Relaxed structures from a DFT study of one Xe atom in amorphous SiOCN with 11% H (modelled as Si40O40N18C10H14)

They can include metastable forms, forms that only their symmetry keeps from distorting, and reference structures, such as a clean host or a free molecule. Many lattices were held, and may come from another functional. Learned potentials proposed many of the starting structures, and made any amorphous part.

A cell of the film with one added Xe (10 C, 14 H, 18 N, 40 O, 40 Si and 1 Xe atoms), relaxed in r2SCAN+rVV10:
123
Lattice="11.2097 -0.1051 0.1623 -0.1026 11.5566 -0.0833 0.1609 -0.0828 11.475" pbc="T T T"
Si 4.453 4.313 0.124
H 6.336 1.849 0.161
Si 5.156 7.031 0.165
C 6.184 0.774 0.329
O 10.328 9.02 0.419
Si 0.552 9.892 0.445
O 11.192 1.126 0.538
Si 3.549 9.313 0.473
Si 8.221 7.182 0.617
C 6.694 6.141 0.739
N 1.926 8.924 0.728
Xe 0.987 6.05 0.762
Si 7.916 0.304 0.945
Si 4.397 0.593 0.929
H 0.337 3.619 1.145
O 4.492 8.147 1.119
O 8.794 1.649 1.322
O 4.048 10.617 1.311
H 1.818 8.577 1.683
Si 10.369 1.622 1.824
N 4.831 4.237 1.878
N 0.024 3.155 1.991
O 0.435 10.425 2.006
O 4.073 1.685 2.147
O 8.916 7.114 2.053
O 7.747 10.91 2.193
Si 6.13 5.334 2.284
N 7.588 4.609 2.843
Si 4.481 3.01 3.09
Si 8.731 5.896 3.099
N 10.425 0.686 3.241
O 10.083 5.115 3.326
O 5.768 6.453 3.443
Si 10.827 10.669 3.511
Si 11.165 3.954 3.563
O 6.847 8.881 3.555
Si 7.865 10.141 3.614
O 5.926 2.774 3.84
H 0.71 7.882 3.834
N 9.505 9.586 3.882
O 8.384 2.057 3.963
Si 7.425 3.359 4.013
O 1.124 5.007 3.983
Si 6.656 7.485 4.363
Si 9.827 1.588 4.534
H 2.362 2.965 4.517
C 8.396 6.844 4.583
O 10.763 2.897 4.736
C 3.395 3.28 4.717
O 0.535 10.88 4.746
C 0.251 7.685 4.815
Si 9.652 8.19 4.937
O 7.389 11.013 4.931
H 3.815 2.428 5.284
Si 0.591 5.903 5.287
N 7.877 4.037 5.513
H 0.766 8.36 5.516
O 5.863 7.791 5.739
Si 8.69 5.537 5.793
N 9.768 0.579 5.905
O 4.108 5.942 5.993
Si 3.176 4.608 6.168
N 10.352 5.247 6.213
Si 8.171 0.167 6.32
O 1.743 5.43 6.337
Si 11.269 -0.138 6.394
O 9.165 8.642 6.441
O 7.39 1.564 6.652
O 0.81 1.268 6.835
Si 4.832 7.153 6.81
Si 7.775 3.124 6.957
O 7.921 6.116 7.066
O 0.05 10.408 7.333
O 4.093 8.401 7.542
O 8.215 10.785 7.549
O 3.354 3.804 7.617
H 3.225 11.292 7.576
Si 10.509 4.467 7.734
Si 8.617 9.225 7.845
N 9.203 3.365 7.907
N 6.573 3.862 7.938
H 1.566 7.597 7.876
O 0.57 3.636 7.973
O 5.483 6.329 8.025
Si 6.872 5.542 8.137
Si 0.628 2.038 8.274
O 7.183 8.698 8.448
N 3.154 10.84 8.48
C 1.636 8.295 8.717
O 10.563 5.694 8.834
Si 3.279 9.16 8.752
Si 0.289 9.552 8.753
N 2.096 1.687 9.05
O 4.816 2.056 8.969
Si 3.364 2.858 8.974
C 9.796 8.681 9.196
Si 6.192 2.848 9.264
O 7.545 1.904 9.424
N 10.442 1.532 9.472
Si 9.043 2.601 9.471
C 7.748 6.163 9.569
Si 9.532 6.711 9.554
H 1.491 7.698 9.631
Si 2.503 0.192 9.835
Si 7.055 7.846 9.816
O 5.529 7.709 10.232
C 0.771 10.764 10.203
O 3.758 9.36 10.327
N 6.045 3.859 10.647
Si 10.688 0.335 10.708
C 3.168 3.533 10.713
H 2.475 4.374 10.67
H 6.307 0.266 10.786
N 8.841 3.761 10.764
Si 7.448 4.859 10.868
Si 9.288 9.4 10.861
O 3.454 0.607 11.144
H 9.699 4.227 11.061
N 9.076 11.096 11.084
H 2.645 2.719 11.216
O 9.653 6.502 11.19
N 7.876 8.517 11.25
O 4.233 5.803 11.38

A cell of the film with one added Xe (10 C, 14 H, 18 N, 40 O, 40 Si and 1 Xe atoms), relaxed in r2SCAN+rVV10:
123
Lattice="11.2097 -0.1051 0.1623 -0.1026 11.5566 -0.0833 0.1609 -0.0828 11.475" pbc="T T T"
H 6.237 1.852 0.148
Si 4.4 4.39 0.121
Si 5.125 7.097 0.154
C 6.127 0.77 0.331
O 10.249 9.084 0.42
Si 0.515 9.864 0.414
O 11.181 1.188 0.478
Si 3.427 9.303 0.454
Si 8.201 7.238 0.571
N 1.814 8.752 0.589
C 6.666 6.196 0.71
Si 7.894 0.359 0.917
Si 4.319 0.615 0.918
H 0.285 3.751 1.01
O 4.469 8.228 1.102
O 8.782 1.707 1.28
O 3.812 10.658 1.284
H 1.652 8.175 1.416
Si 10.37 1.71 1.755
N 0.015 3.277 1.869
N 4.821 4.286 1.864
O 8.836 7.229 2.032
O 0.478 10.445 1.964
O 4.041 1.733 2.13
O 7.75 10.964 2.166
Si 6.125 5.385 2.261
N 7.596 4.67 2.814
Si 8.728 5.978 3.05
Si 4.467 3.057 3.072
O 10.139 5.274 3.149
N 10.461 0.765 3.174
Si 11.161 4.07 3.448
O 5.77 6.506 3.421
O 6.85 8.939 3.541
Si 10.845 10.732 3.452
Si 7.877 10.193 3.583
O 5.921 2.822 3.807
N 9.519 9.649 3.841
O 8.374 2.104 3.915
O 1.123 5.095 3.911
H 0.749 7.994 3.858
Si 7.42 3.41 3.976
Si 6.659 7.538 4.341
Si 9.834 1.663 4.465
H 2.352 3.032 4.507
O 10.735 3.007 4.61
C 8.404 6.896 4.553
C 3.389 3.342 4.705
O 0.522 10.948 4.704
C 0.253 7.751 4.809
Xe 3.948 10.852 4.791
Si 9.657 8.253 4.906
O 7.409 11.071 4.896
Si 0.58 5.958 5.238
H 3.801 2.489 5.276
N 7.861 4.088 5.479
H 0.738 8.397 5.558
O 5.865 7.839 5.718
Si 8.679 5.587 5.759
N 9.773 0.67 5.851
O 4.084 6.013 5.986
Si 3.161 4.671 6.153
N 10.341 5.289 6.164
Si 8.182 0.235 6.28
O 1.719 5.471 6.29
Si 11.263 -0.072 6.353
O 9.148 8.7 6.406
O 7.377 1.616 6.62
O 0.805 1.328 6.806
Si 4.826 7.218 6.794
Si 7.75 3.179 6.926
O 7.92 6.161 7.041
O 0.027 10.474 7.296
O 4.101 8.468 7.537
O 8.228 10.849 7.507
O 3.314 3.885 7.614
H 3.226 11.363 7.567
Si 10.485 4.521 7.697
H 1.56 7.68 7.787
Si 8.603 9.281 7.811
N 9.173 3.422 7.88
O 0.54 3.688 7.942
N 6.544 3.917 7.906
O 5.485 6.391 8.002
Si 6.867 5.593 8.111
Si 0.593 2.091 8.246
O 7.164 8.76 8.414
N 3.131 10.906 8.466
C 1.618 8.351 8.651
Si 3.255 9.223 8.728
Si 0.272 9.605 8.713
O 10.538 5.75 8.793
N 2.051 1.755 9.045
O 4.75 2.15 8.976
Si 3.297 2.951 8.981
Si 6.142 2.919 9.241
C 9.779 8.736 9.169
N 10.4 1.576 9.431
O 7.492 1.967 9.407
Si 9 2.651 9.442
C 7.736 6.22 9.549
Si 9.525 6.764 9.544
H 1.474 7.729 9.548
Si 2.472 0.253 9.816
Si 7.019 7.896 9.776
O 5.495 7.749 10.205
C 0.748 10.794 10.184
O 3.706 9.414 10.315
N 5.985 3.937 10.618
Si 10.661 0.376 10.67
C 3.079 3.64 10.73
N 8.793 3.813 10.734
H 2.382 4.489 10.736
H 6.253 0.259 10.788
Si 7.402 4.916 10.841
Si 9.246 9.461 10.824
H 9.646 4.293 11.023
N 9.038 11.156 11.043
O 3.426 0.702 11.108
H 2.581 2.803 11.221
O 9.671 6.548 11.185
N 7.843 8.565 11.201
O 4.167 5.885 11.426

A cell of the film with one added Xe (10 C, 14 H, 18 N, 40 O, 40 Si and 1 Xe atoms), relaxed in r2SCAN+rVV10:
123
Lattice="11.5978 0.2171 0.1081 0.2184 11.4868 0.0479 0.108 0.0469 11.7764" pbc="T T T"
O 9.183 3.074 0.142
Si 4.698 10.041 0.148
Si 2.888 4.267 0.184
N 6.406 10.641 0.162
Si 7.196 6.728 0.253
O 1.508 5.122 0.394
Si 4.389 6.97 0.364
O 4.778 1.918 0.684
N 8.311 5.539 0.785
O 11.507 2.356 0.934
Si 6.09 2.784 1.073
O 5.85 6.916 1.167
O 3.053 7.165 1.21
O 7.149 1.565 1.378
Si 0.533 5.577 1.631
O 4.057 9.755 1.62
Si 7.112 11.44 1.591
O 3.212 3.743 1.688
O 11.715 7.375 1.781
N 10.841 4.682 2.019
O 8.61 10.889 2.06
Si 9.171 5.111 2.194
O 5.801 3.831 2.308
Si 11.369 3.072 2.434
O 8.388 3.803 2.794
Si 2.782 6.878 2.771
O 10.833 9.462 2.87
O 6.125 11.249 2.879
Si 0.367 8.099 3.018
O 1.234 2.795 3.054
Si 2.424 3.925 3.088
C 1.606 5.519 3.103
O 8.165 8.598 3.053
Si 9.246 9.834 3.119
N 2.103 8.435 3.225
Si 3.52 9.52 3.165
O 4.613 1.955 3.34
O 9.249 6.318 3.269
O 4.249 6.432 3.285
H 2.472 0.383 3.436
H 5.867 9.209 3.526
O 10.359 2.447 3.555
Si 5.074 3.454 3.726
Si 4.843 0.465 3.87
Si 8.228 7.292 4.041
C 3.38 11.163 3.96
Si 8.891 2.982 4.116
C 5.027 8.847 4.127
N 3.584 4.066 4.343
N 6.84 6.36 4.444
Si 5.24 7.064 4.411
H 8.002 0.657 4.487
O 11.641 7.433 4.518
Si 0.777 5.759 4.699
O 9.35 10.343 4.681
C 8.132 1.58 5.05
H 3.068 11.03 5.002
N 6.146 3.587 5.054
H 5.093 9.376 5.088
O 5.525 0.739 5.335
N 8.751 4.262 5.316
O 11.399 4.763 5.312
O 8.826 7.93 5.397
Si 7.169 4.95 5.523
H 8.926 1.355 5.78
Si 6.483 2.004 5.802
Si 3.495 5.097 5.752
O 1.965 5.696 5.847
N 4.527 6.487 5.867
Si 9.377 9.35 5.979
Si 10.084 4.629 6.272
H 11.792 8.738 6.401
O 9.857 6.101 6.834
O 6.496 8.123 6.926
O 3.99 4.198 7.02
C 10.874 8.873 6.975
O 8.314 9.935 7.091
Si 5.535 6.826 7.206
N 6.088 2.339 7.444
C 6.708 5.365 7.361
Xe 2.207 1.185 7.462
O 10.172 3.494 7.467
Si 5.475 3.964 7.706
Si 10.334 7.29 7.845
H 11.061 9.613 7.765
Si 7.542 8.811 7.991
H 0.645 5.765 8.277
O 4.733 7.307 8.558
C 8.759 7.63 8.777
Si 6.638 1.653 8.94
Si 7.816 5.969 8.922
N 11.473 6.448 8.859
Si 9.491 3.217 8.952
O 8.061 2.458 9.06
H 11.522 2.087 9.339
O 5.122 4.144 9.267
O 7.358 11.643 9.262
N 6.596 9.252 9.373
C 9.036 4.832 9.75
Si 5.593 7.927 9.831
H 9.764 10.616 9.758
O 5.34 1.709 9.915
N 10.677 2.295 9.868
H 2.694 3.087 9.98
Si 10.627 5.759 10.183
C 6.597 6.379 10.323
Si 7.373 10.455 10.39
Si 9.203 8.245 10.544
Si 5.601 4.868 10.62
C 9.236 10.092 10.559
N 2.998 2.887 10.934
O 11.363 4.563 11.007
O 10.333 7.146 11.026
Si 4.188 1.589 11.058
H 2.923 11.218 11.072
N 4.673 8.472 11.161
N 3.919 11.402 11.18
Si 10.84 3.043 11.411
Si 8.302 4.3 11.396
N 6.664 3.78 11.483
N 4.223 5.429 11.456
H 9.612 10.454 11.524
O 8.091 8.162 11.773

A cell of the film with one added Xe (10 C, 14 H, 18 N, 40 O, 40 Si and 1 Xe atoms), relaxed in r2SCAN+rVV10:
123
Lattice="11.5978 0.2171 0.1081 0.2184 11.4868 0.0479 0.108 0.0469 11.7764" pbc="T T T"
O 9.177 3.056 0.123
Si 2.885 4.259 0.175
Si 7.199 6.715 0.244
Si 4.706 10.031 0.155
N 6.411 10.634 0.159
O 1.507 5.122 0.382
Si 4.392 6.961 0.364
O 4.783 1.919 0.678
N 8.319 5.528 0.768
O 11.505 2.354 0.933
Si 6.094 2.785 1.069
O 5.855 6.904 1.162
O 3.053 7.155 1.205
O 7.15 1.563 1.376
Si 0.531 5.573 1.624
O 4.072 9.73 1.625
Si 7.116 11.438 1.589
O 3.201 3.732 1.679
O 11.715 7.372 1.772
N 10.841 4.678 2.019
O 8.613 10.889 2.063
Si 9.17 5.104 2.185
O 5.801 3.843 2.295
Si 11.367 3.069 2.434
O 8.386 3.794 2.78
Si 2.779 6.877 2.768
O 10.831 9.459 2.857
O 6.126 11.243 2.873
Si 0.365 8.097 3.01
O 1.231 2.793 3.056
Si 2.42 3.923 3.083
C 1.601 5.516 3.097
O 8.159 8.601 3.057
Si 9.247 9.832 3.12
N 2.1 8.435 3.218
Si 3.516 9.52 3.168
H 2.501 0.394 3.307
O 4.634 1.959 3.321
O 9.237 6.316 3.253
O 4.248 6.442 3.285
O 10.355 2.44 3.552
H 5.857 9.235 3.571
Si 5.078 3.459 3.715
Si 4.839 0.469 3.854
C 3.367 11.188 3.907
Si 8.223 7.287 4.036
Si 8.884 2.973 4.105
C 5.012 8.855 4.152
N 3.587 4.065 4.33
N 6.834 6.36 4.443
Si 5.234 7.068 4.418
H 7.982 0.65 4.462
O 11.637 7.436 4.51
Si 0.777 5.763 4.698
O 9.363 10.331 4.685
H 2.999 11.129 4.937
C 8.119 1.568 5.031
N 6.143 3.584 5.047
H 5.053 9.373 5.121
O 5.508 0.736 5.326
N 8.746 4.252 5.303
O 11.385 4.789 5.327
O 8.833 7.915 5.392
Si 7.168 4.945 5.518
Si 3.494 5.089 5.746
H 8.913 1.333 5.757
Si 6.474 1.996 5.792
O 1.976 5.706 5.825
N 4.524 6.481 5.87
Si 9.379 9.333 5.979
Si 10.071 4.613 6.277
H 11.792 8.714 6.404
O 9.761 6.057 6.877
O 6.486 8.117 6.926
O 3.985 4.179 7.009
C 10.874 8.841 6.979
O 8.313 9.922 7.086
Si 5.531 6.815 7.206
N 6.095 2.332 7.438
O 10.151 3.453 7.446
C 6.701 5.355 7.356
Si 5.469 3.953 7.698
Si 10.313 7.256 7.831
H 11.057 9.578 7.773
Xe 2.942 10.307 7.823
Si 7.535 8.804 7.988
O 4.731 7.29 8.562
N 11.454 6.36 8.791
C 8.746 7.625 8.774
Si 6.638 1.643 8.935
Si 9.492 3.202 8.941
Si 7.809 5.964 8.907
H 0.78 6.531 8.865
O 8.062 2.445 9.074
H 11.547 2.134 9.326
O 5.117 4.133 9.26
O 7.359 11.632 9.256
N 6.589 9.248 9.371
C 9.037 4.827 9.727
Si 5.595 7.917 9.832
H 9.765 10.61 9.754
O 5.332 1.691 9.903
N 10.695 2.301 9.857
H 2.739 3.098 9.956
Si 10.611 5.747 10.172
C 6.597 6.368 10.318
Si 7.374 10.447 10.386
Si 9.208 8.236 10.537
Si 5.599 4.86 10.611
C 9.239 10.084 10.554
N 3.001 2.882 10.919
O 11.34 4.57 11.028
O 10.357 7.148 11.022
Si 4.191 1.582 11.058
H 2.922 11.217 11.111
N 4.673 8.463 11.16
N 3.92 11.398 11.204
Si 10.839 3.039 11.408
Si 8.303 4.29 11.381
N 4.221 5.422 11.449
N 6.665 3.773 11.471
H 9.612 10.445 11.52
O 8.098 8.148 11.768

A cell of the film with one added Xe (10 C, 14 H, 18 N, 40 O, 40 Si and 1 Xe atoms), relaxed in r2SCAN+rVV10:
123
Lattice="11.5978 0.2171 0.1081 0.2184 11.4868 0.0479 0.108 0.0469 11.7764" pbc="T T T"
O 9.181 3.077 0.14
Si 4.698 10.041 0.147
Si 2.885 4.264 0.18
N 6.405 10.642 0.158
Si 7.192 6.731 0.251
O 1.507 5.122 0.393
Si 4.386 6.971 0.363
O 4.779 1.91 0.685
N 8.308 5.543 0.785
O 11.508 2.361 0.93
Si 6.088 2.782 1.073
O 5.847 6.918 1.166
O 3.05 7.167 1.209
O 7.151 1.565 1.377
Si 0.532 5.578 1.63
O 4.059 9.756 1.62
Si 7.118 11.439 1.586
O 3.202 3.73 1.683
O 11.716 7.377 1.782
N 10.839 4.685 2.018
O 8.618 10.889 2.052
Si 9.168 5.115 2.193
O 5.795 3.832 2.305
Si 11.366 3.074 2.43
O 8.385 3.804 2.79
Si 2.781 6.877 2.77
O 10.835 9.464 2.872
O 6.138 11.242 2.878
Si 0.368 8.1 3.02
O 8.166 8.6 3.047
O 1.228 2.794 3.057
Si 2.42 3.921 3.085
C 1.605 5.516 3.102
Si 9.247 9.836 3.116
N 2.106 8.435 3.227
Si 3.525 9.518 3.165
O 4.624 1.948 3.337
O 9.248 6.32 3.269
O 4.248 6.426 3.283
H 2.479 0.381 3.472
O 10.354 2.446 3.548
H 5.871 9.208 3.533
Si 5.073 3.45 3.724
Si 4.858 0.46 3.868
Si 8.225 7.295 4.038
C 3.399 11.156 3.971
Si 8.888 2.984 4.111
C 5.029 8.841 4.126
N 3.582 4.059 4.338
N 6.838 6.36 4.441
Si 5.238 7.058 4.409
H 8.018 0.654 4.505
O 11.643 7.432 4.518
Si 0.777 5.757 4.698
O 9.348 10.347 4.678
H 3.117 11.012 5.019
C 8.137 1.585 5.055
N 6.144 3.587 5.052
H 5.087 9.365 5.091
O 5.538 0.735 5.333
N 8.747 4.267 5.308
O 11.395 4.764 5.314
O 8.82 7.937 5.393
Si 7.165 4.951 5.52
H 8.932 1.378 5.789
Si 6.486 2.004 5.802
Si 3.493 5.088 5.75
O 1.964 5.689 5.846
N 4.526 6.479 5.864
Si 9.372 9.355 5.977
Si 10.074 4.639 6.268
Xe 0.58 0.748 6.377
H 11.788 8.747 6.407
O 9.846 6.112 6.824
O 6.49 8.121 6.923
O 3.983 4.185 7.018
C 10.866 8.874 6.977
O 8.307 9.938 7.087
Si 5.531 6.824 7.203
N 6.091 2.341 7.444
C 6.704 5.364 7.359
O 10.148 3.515 7.471
Si 5.47 3.962 7.704
Si 10.326 7.292 7.841
H 11.048 9.613 7.769
Si 7.536 8.812 7.987
H 0.637 5.763 8.273
O 4.729 7.306 8.555
C 8.752 7.631 8.774
Si 6.636 1.653 8.939
Si 7.81 5.971 8.921
N 11.463 6.447 8.853
Si 9.481 3.225 8.956
O 8.058 2.457 9.07
H 11.523 2.11 9.331
O 5.117 4.146 9.265
O 7.354 11.641 9.256
N 6.591 9.252 9.37
H 9.759 10.618 9.75
C 9.029 4.838 9.753
Si 5.588 7.927 9.829
O 5.339 1.711 9.914
N 10.678 2.306 9.863
H 2.752 3.11 9.957
Si 10.62 5.764 10.181
C 6.592 6.38 10.323
Si 7.369 10.455 10.385
Si 9.199 8.249 10.54
Si 5.598 4.868 10.62
C 9.232 10.095 10.553
N 3.004 2.889 10.921
O 11.358 4.572 11.008
O 10.331 7.152 11.023
Si 4.189 1.587 11.058
H 2.925 11.213 11.057
N 4.668 8.472 11.159
N 3.919 11.401 11.176
Si 10.839 3.05 11.408
Si 8.297 4.302 11.398
N 6.66 3.78 11.484
N 4.22 5.428 11.457
H 9.608 10.458 11.517
O 8.088 8.165 11.77

A cell of the film with one added Xe (10 C, 14 H, 18 N, 40 O, 40 Si and 1 Xe atoms), relaxed in r2SCAN+rVV10:
123
Lattice="11.5978 0.2171 0.1081 0.2184 11.4868 0.0479 0.108 0.0469 11.7764" pbc="T T T"
O 9.182 3.064 0.13
Si 2.889 4.271 0.176
Si 4.706 10.049 0.154
N 6.411 10.646 0.164
Si 7.198 6.722 0.251
O 1.508 5.128 0.384
Si 4.398 6.971 0.369
O 4.783 1.92 0.693
N 8.316 5.533 0.777
O 11.507 2.356 0.932
Si 6.093 2.79 1.078
O 5.856 6.903 1.173
O 3.057 7.17 1.207
O 7.154 1.572 1.384
Si 0.532 5.577 1.624
O 4.056 9.764 1.623
Si 7.115 11.447 1.591
O 3.207 3.742 1.68
O 11.713 7.376 1.772
N 10.842 4.683 2.015
O 8.613 10.894 2.059
Si 9.171 5.111 2.189
O 5.8 3.84 2.308
Si 11.369 3.073 2.431
O 8.388 3.803 2.789
Si 2.78 6.884 2.767
O 10.829 9.462 2.862
O 6.126 11.252 2.878
Si 0.364 8.101 3.01
O 8.161 8.601 3.049
O 1.234 2.798 3.051
Si 2.423 3.927 3.081
C 1.606 5.522 3.095
Si 9.244 9.836 3.115
N 2.099 8.44 3.219
Si 3.516 9.528 3.168
O 4.618 1.959 3.338
O 9.243 6.32 3.262
O 4.245 6.439 3.286
H 2.478 0.393 3.424
H 5.861 9.218 3.536
O 10.358 2.448 3.552
Si 5.074 3.459 3.725
Si 4.844 0.47 3.869
Si 8.223 7.293 4.036
C 3.378 11.173 3.962
Si 8.89 2.983 4.112
C 5.021 8.852 4.132
N 3.583 4.071 4.336
N 6.834 6.363 4.442
Si 5.235 7.068 4.414
H 8.001 0.661 4.485
O 11.638 7.434 4.508
Si 0.775 5.76 4.69
O 9.35 10.342 4.678
C 8.131 1.582 5.048
H 3.061 11.06 5.007
N 6.144 3.59 5.053
H 5.081 9.378 5.095
O 5.528 0.741 5.333
N 8.748 4.266 5.312
O 11.397 4.762 5.297
O 8.82 7.93 5.393
Si 7.166 4.953 5.521
Si 3.49 5.096 5.749
H 8.926 1.356 5.777
Si 6.483 2.006 5.8
O 1.96 5.697 5.84
N 4.521 6.487 5.869
Si 9.373 9.347 5.975
Si 10.085 4.631 6.263
H 11.789 8.737 6.399
O 9.865 6.104 6.822
O 6.487 8.124 6.924
O 3.981 4.19 7.015
C 10.87 8.872 6.972
O 8.309 9.933 7.085
Si 5.528 6.827 7.208
N 6.089 2.342 7.443
C 6.702 5.366 7.358
O 10.176 3.496 7.457
Si 5.468 3.964 7.701
Si 10.33 7.289 7.84
H 11.056 9.618 7.757
Si 7.537 8.811 7.986
H 0.627 5.746 8.268
O 4.73 7.308 8.563
C 8.753 7.626 8.77
Si 6.643 1.653 8.934
Si 9.496 3.212 8.942
Si 7.811 5.965 8.917
N 11.464 6.439 8.856
O 8.075 2.441 9.048
H 11.537 2.092 9.332
O 5.114 4.153 9.261
O 7.346 11.638 9.253
N 6.594 9.251 9.371
C 9.03 4.824 9.741
Si 5.596 7.926 9.834
H 9.755 10.61 9.751
O 5.358 1.729 9.921
N 10.69 2.297 9.858
H 2.765 3.114 9.954
Si 10.615 5.75 10.177
C 6.599 6.376 10.321
Si 7.367 10.456 10.387
Si 9.19 8.243 10.537
Xe 1.251 9.159 10.473
Si 5.6 4.869 10.617
C 9.223 10.091 10.553
N 3.014 2.895 10.92
O 11.355 4.563 11.008
O 10.314 7.136 11.019
H 2.951 11.23 11.041
Si 4.206 1.597 11.061
N 4.693 8.473 11.173
N 3.943 11.414 11.178
Si 10.842 3.039 11.406
Si 8.301 4.293 11.39
N 6.662 3.78 11.481
N 4.224 5.434 11.454
H 9.606 10.449 11.516
O 8.086 8.16 11.773

A cell of the film with one added Xe (10 C, 14 H, 18 N, 40 O, 40 Si and 1 Xe atoms), relaxed in r2SCAN+rVV10:
123
Lattice="11.5978 0.2171 0.1081 0.2184 11.4868 0.0479 0.108 0.0469 11.7764" pbc="T T T"
O 9.176 3.071 0.115
Si 4.694 10.037 0.117
N 6.402 10.636 0.131
Si 2.881 4.26 0.152
Si 7.188 6.725 0.225
Si 4.382 6.967 0.335
O 1.503 5.117 0.365
O 4.774 1.901 0.659
N 8.303 5.537 0.76
O 11.501 2.353 0.905
Si 6.083 2.774 1.046
O 5.842 6.915 1.138
O 3.047 7.162 1.182
O 7.147 1.558 1.348
Si 0.528 5.571 1.603
O 4.05 9.756 1.588
Si 7.114 11.433 1.559
O 3.2 3.726 1.654
O 11.712 7.37 1.755
N 10.836 4.677 1.992
O 8.614 10.883 2.026
Si 9.165 5.107 2.168
O 5.792 3.821 2.279
Si 11.363 3.067 2.405
Si 2.778 6.87 2.743
O 8.383 3.797 2.765
O 10.835 9.459 2.844
O 6.133 11.237 2.85
O 1.226 2.786 3.028
Si 0.367 8.093 2.993
O 8.168 8.592 3.02
Si 2.417 3.915 3.057
C 1.602 5.51 3.074
Si 3.523 9.511 3.135
Si 9.247 9.83 3.088
O 9.247 6.312 3.245
N 2.104 8.428 3.2
O 4.613 1.941 3.312
O 4.244 6.417 3.255
H 2.472 0.37 3.464
O 10.353 2.44 3.526
H 5.87 9.18 3.47
Si 5.068 3.442 3.698
Si 4.853 0.453 3.842
Si 8.224 7.288 4.012
C 3.398 11.143 3.95
Si 8.886 2.977 4.087
C 5.034 8.831 4.084
N 3.578 4.054 4.312
N 6.837 6.352 4.413
Si 5.236 7.05 4.379
H 8.014 0.649 4.478
O 11.64 7.426 4.491
Si 0.773 5.75 4.671
O 9.348 10.341 4.65
C 8.134 1.578 5.03
N 6.141 3.58 5.024
H 5.116 9.368 5.039
H 3.126 10.988 5
O 5.536 0.729 5.305
N 8.745 4.26 5.284
O 11.394 4.753 5.284
O 8.814 7.933 5.368
Si 7.163 4.945 5.493
Si 3.49 5.084 5.723
H 8.929 1.369 5.764
Si 6.483 1.998 5.776
O 1.961 5.686 5.818
N 4.523 6.475 5.836
Si 9.37 9.35 5.95
Si 10.074 4.634 6.24
Xe 0.645 0.752 6.434
H 11.786 8.74 6.379
O 9.854 6.111 6.789
O 6.487 8.117 6.895
C 10.865 8.87 6.95
O 3.98 4.182 6.991
O 8.305 9.933 7.061
Si 5.528 6.819 7.175
C 6.701 5.358 7.332
N 6.085 2.335 7.417
O 10.148 3.512 7.445
Si 5.467 3.957 7.677
H 11.048 9.612 7.738
Si 10.325 7.288 7.814
Si 7.533 8.807 7.959
H 0.63 5.753 8.246
O 4.726 7.302 8.527
C 8.749 7.624 8.746
N 11.459 6.44 8.827
Si 6.633 1.648 8.911
Si 9.478 3.22 8.929
Si 7.805 5.965 8.896
O 8.055 2.452 9.039
O 5.113 4.142 9.237
O 7.35 11.637 9.23
H 11.517 2.099 9.307
N 6.588 9.247 9.342
C 9.024 4.832 9.728
H 9.756 10.611 9.721
N 10.673 2.3 9.838
Si 5.585 7.922 9.801
O 5.337 1.709 9.887
H 2.752 3.107 9.928
Si 10.616 5.757 10.156
C 6.588 6.374 10.296
Si 7.366 10.449 10.358
Si 9.195 8.242 10.512
C 9.229 10.089 10.525
Si 5.594 4.863 10.592
N 3.001 2.885 10.893
Si 4.186 1.582 11.03
O 11.352 4.565 10.983
O 10.327 7.147 10.996
H 2.925 11.205 11.013
N 4.664 8.467 11.131
N 3.917 11.396 11.143
Si 10.833 3.043 11.383
Si 8.292 4.296 11.373
N 4.215 5.424 11.429
N 6.654 3.774 11.457
H 9.606 10.451 11.489
O 8.085 8.159 11.743
